Relaxed crystal structures

La3TiBi5 (P63/mcm), relaxed in PBE:
{"group": "P6_3/mcm", "cell": {"a": 9.814, "c": 6.524}, "sites": [["La", "6g", 0.3809, 0, 0.25], ["Ti", "2b", 0, 0, 0], ["Bi", "4d", "1/3", "2/3", 0], ["Bi", "6g", 0.7488, 0, 0.25]]}

La3TiSb5 (P63/mcm), relaxed in PBE:
{"group": "P6_3/mcm", "cell": {"a": 9.589, "c": 6.329}, "sites": [["La", "6g", 0.3818, 0, 0.25], ["Ti", "2b", 0, 0, 0], ["Sb", "4d", "1/3", "2/3", 0], ["Sb", "6g", 0.7507, 0, 0.25]]}

La3TiAs5 (P63/mcm), relaxed in PBE:
{"group": "P6_3/mcm", "cell": {"a": 9.001, "c": 5.986}, "sites": [["La", "6g", 0.3808, 0, 0.25], ["Ti", "2b", 0, 0, 0], ["As", "4d", "1/3", "2/3", 0], ["As", "6g", 0.7568, 0, 0.25]]}

La5Ge3As (P63/mcm), relaxed in PBE:
{"group": "P6_3/mcm", "cell": {"a": 9.211, "c": 7.265}, "sites": [["La", "6g", 0.2513, 0, 0.25], ["As", "2b", 0, 0, 0], ["La", "4d", "1/3", "2/3", 0], ["Ge", "6g", 0.5996, 0, 0.25]]}

La3ZrSb5 (P63/mcm), relaxed in PBE:
{"group": "P6_3/mcm", "cell": {"a": 9.656, "c": 6.417}, "sites": [["La", "6g", 0.3822, 0, 0.25], ["Zr", "2b", 0, 0, 0], ["Sb", "4d", "1/3", "2/3", 0], ["Sb", "6g", 0.7405, 0, 0.25]]}

La3ScAs5 (P63/mcm), relaxed in PBE:
{"group": "P6_3/mcm", "cell": {"a": 9.076, "c": 6.065}, "sites": [["La", "6g", 0.3807, 0, 0.25], ["Sc", "2b", 0, 0, 0], ["As", "4d", "1/3", "2/3", 0], ["As", "6g", 0.7472, 0, 0.25]]}

La3ZrAs5 (P63/mcm), relaxed in PBE:
{"group": "P6_3/mcm", "cell": {"a": 9.09, "c": 6.087}, "sites": [["La", "6g", 0.3823, 0, 0.25], ["Zr", "2b", 0, 0, 0], ["As", "4d", "1/3", "2/3", 0], ["As", "6g", 0.7457, 0, 0.25]]}

LiLa3Sb2Te3 (P63/mcm), relaxed in PBE:
{"group": "P6_3/mcm", "cell": {"a": 9.762, "c": 6.315}, "sites": [["La", "6g", 0.378, 0, 0.25], ["Li", "2b", 0, 0, 0], ["Sb", "4d", "1/3", "2/3", 0], ["Te", "6g", 0.7389, 0, 0.25]]}

LiLa3As2Te3 (P63/mcm), relaxed in PBE:
{"group": "P6_3/mcm", "cell": {"a": 9.483, "c": 6.187}, "sites": [["La", "6g", 0.3874, 0, 0.25], ["Li", "2b", 0, 0, 0], ["As", "4d", "1/3", "2/3", 0], ["Te", "6g", 0.7396, 0, 0.25]]}

La3EuSb2Te3 (P63/mcm), relaxed in PBE:
{"group": "P6_3/mcm", "cell": {"a": 9.833, "c": 6.624}, "sites": [["La", "6g", 0.3865, 0, 0.25], ["Eu", "2b", 0, 0, 0], ["Sb", "4d", "1/3", "2/3", 0], ["Te", "6g", 0.7264, 0, 0.25]]}
